Relaxed crystal structures

CsPrP4O12 (P21/c), relaxed in r2SCAN0:
{"group": "P2_1/c", "cell": {"a": 10.509, "b": 9.1, "c": 13.017, "beta": 124.2}, "sites": [["Cs", "4e", 0.2285, 0.0645, 0.0401], ["Pr", "4e", 0.3169, 0.7257, 0.8176], ["P", "4e", 0.0323, 0.0312, 0.2843], ["P", "4e", 0.1993, 0.5996, 0.0247], ["P", "4e", 0.3232, 0.1756, 0.3623], ["P", "4e", 0.383, 0.095, 0.7405], ["O", "4e", 0.0464, 0.5371, 0.9033], ["O", "4e", 0.0739, 0.5789, 0.7239], ["O", "4e", 0.1212, 0.5993, 0.294], ["O", "4e", 0.16, 0.1573, 0.3433], ["O", "4e", 0.1613, 0.7026, 0.0915], ["O", "4e", 0.2642, 0.0512, 0.5997], ["O", "4e", 0.277, 0.2056, 0.7562], ["O", "4e", 0.3005, 0.6522, 0.9873], ["O", "4e", 0.3667, 0.0387, 0.3286], ["O", "4e", 0.421, 0.5341, 0.3217], ["O", "4e", 0.4263, 0.2436, 0.4856], ["O", "4e", 0.4891, 0.6788, 0.7477]]}

BaSi(PO4)2 (C2/m), relaxed in r2SCAN0:
{"group": "C2/m", "cell": {"a": 7.879, "b": 4.942, "c": 7.631, "beta": 94.61}, "sites": [["Ba", "2a", 0, 0, 0], ["Si", "2c", 0, 0, 0.5], ["P", "4i", 0.3652, 0, 0.6906], ["O", "4i", 0.2161, 0, 0.5541], ["O", "4i", 0.3203, 0, 0.8787], ["O", "8j", 0.0249, 0.248, 0.3359]]}

MgTi2O2(PO4)2 (P21/c), relaxed in r2SCAN0:
{"group": "P2_1/c", "cell": {"a": 7.309, "b": 7.363, "c": 7.276, "beta": 119.51}, "sites": [["Mg", "2a", 0, 0, 0], ["Ti", "4e", 0.2656, 0.2227, 0.7932], ["P", "4e", 0.2447, 0.6213, 0.9953], ["O", "4e", 0.0589, 0.749, 0.4133], ["O", "4e", 0.2137, 0.0039, 0.3142], ["O", "4e", 0.2313, 0.1608, 1.0012], ["O", "4e", 0.2591, 0.5078, 0.1766], ["O", "4e", 0.4433, 0.7329, 0.0719]]}

SrP2O6 (P21/c), relaxed in r2SCAN0:
{"group": "P2_1/c", "cell": {"a": 7.169, "b": 7.936, "c": 17.387, "beta": 90.59}, "sites": [["Sr", "4e", 0.0167, 0.1598, 0.3263], ["Sr", "4e", 0.4821, 0.6174, 0.1032], ["P", "4e", 0.1381, 0.1958, 0.5403], ["P", "4e", 0.229, 0.0168, 0.143], ["P", "4e", 0.2583, 0.7097, 0.9098], ["P", "4e", 0.3713, 0.5154, 0.3064], ["O", "4e", 0.0695, 0.0581, 0.1926], ["O", "4e", 0.0764, 0.742, 0.9575], ["O", "4e", 0.1763, 0.0532, 0.5933], ["O", "4e", 0.1889, 0.179, 0.4585], ["O", "4e", 0.2296, 0.5908, 0.8449], ["O", "4e", 0.236, 0.1373, 0.0706], ["O", "4e", 0.2402, 0.6586, 0.6141], ["O", "4e", 0.2939, 0.605, 0.3807], ["O", "4e", 0.3033, 0.5934, 0.2344], ["O", "4e", 0.3397, 0.1672, 0.8184], ["O", "4e", 0.4112, 0.6608, 0.9636], ["O", "4e", 0.4135, 0.0634, 0.1887]]}

BPO4 (I-4), relaxed in r2SCAN0:
{"group": "I-4", "cell": {"a": 4.342, "c": 6.631}, "sites": [["B", "2a", 0, 0, 0], ["P", "2c", 0, 0.5, 0.25], ["O", "8g", 0.1354, 0.2418, 0.1231]]}

YPO4 (I41/amd), relaxed in r2SCAN0:
{"group": "I4_1/amd", "origin": 2, "cell": {"a": 6.871, "c": 5.997}, "sites": [["Y", "4a", 0, 0.75, 0.125], ["P", "4b", 0, 0.25, 0.375], ["O", "16h", 0, 0.0758, 0.2161]]}
